Relaxed structures from a DFT study of an adlayer of CH on Sc/Si-terminated ScSi(010) (axes c < a < b)

They can include metastable forms and reference structures, such as a clean host or a free molecule. Learned potentials proposed many of the starting structures, and made any amorphous part.

A slab (C10H10Sc32Si32), relaxed in rev-vdW-DF2 with the first 32 atoms held:
84
Lattice="10.8048 0 0 -0.896 10.7675 0 0 0 22.5" pbc="T T F"
Sc 0.619 0.673 6
Sc 6.022 0.673 6
Sc 3.096 3.365 6
Sc 8.499 3.365 6
Sc 0.171 6.057 6
Sc 5.574 6.057 6
Sc 2.648 8.749 6
Sc 8.051 8.749 6
Si 3.321 0.673 6.562
Si 8.723 0.673 6.562
Si 0.395 3.365 6.562
Si 5.798 3.365 6.562
Si 2.873 6.057 6.562
Si 8.275 6.057 6.562
Si -0.053 8.749 6.562
Si 5.35 8.749 6.562
Si 4.559 2.019 8.182
Si 9.961 2.019 8.182
Si 1.634 4.711 8.182
Si 7.036 4.711 8.182
Si 4.111 7.403 8.182
Si 9.514 7.403 8.182
Si 1.186 10.095 8.182
Si 6.588 10.095 8.182
Sc 1.858 2.019 8.744
Sc 7.26 2.019 8.744
Sc 4.335 4.711 8.744
Sc 9.738 4.711 8.744
Sc 1.41 7.403 8.744
Sc 6.812 7.403 8.744
Sc 3.887 10.095 8.744
Sc 9.289 10.095 8.744
Sc 9.867 2.106 10.891
Sc 7.105 4.647 10.907
Sc 4.1 7.413 10.945
Sc 4.56 1.962 11.011
Sc 1.61 4.801 10.956
Sc 9.57 7.407 11.011
Sc 1.184 10.097 10.954
Sc 6.497 10.111 10.956
Si 1.458 7.428 11.349
Si 3.866 10.045 11.349
Si 1.842 2.022 11.395
Si 9.286 10.11 11.396
Si 4.404 4.723 11.499
Si 6.806 7.333 11.499
Si 7.227 1.985 11.615
Si 9.769 4.747 11.615
Si 0.388 0.887 12.875
Si 2.954 3.463 12.88
Si 7.941 8.883 12.881
Si 8.376 3.478 13.216
Si 5.775 5.872 13.204
Si 2.568 8.823 13.186
Si 5.594 0.427 13.303
Si 0.381 6.504 13.303
Sc 3.025 6.062 13.814
Sc 5.357 8.596 13.814
Sc 2.944 0.892 13.934
C 7.076 4.674 13.887
Sc -0.302 9.106 13.934
Sc 8.563 0.732 13.955
Sc 5.49 3.01 13.967
Sc 0.324 3.521 13.956
Sc 8.604 6.392 13.967
C 1.511 7.705 14.274
C 3.595 9.969 14.274
C 0.883 0.43 14.585
C 9.252 2.672 14.6
C 3.288 3.092 14.637
C 8.339 8.579 14.637
C 6.566 1.199 14.685
C -0.306 5.471 14.686
C 4.953 6.627 14.659
H 7.08 4.671 15.004
H 1.606 7.684 15.38
H 3.625 9.875 15.381
H 0.38 0.893 15.453
H 8.827 3.064 15.544
H 2.828 3.559 15.531
H 7.833 8.994 15.532
H 5.33 6.282 15.641
H 6.247 0.919 15.71
H -0.054 5.814 15.71
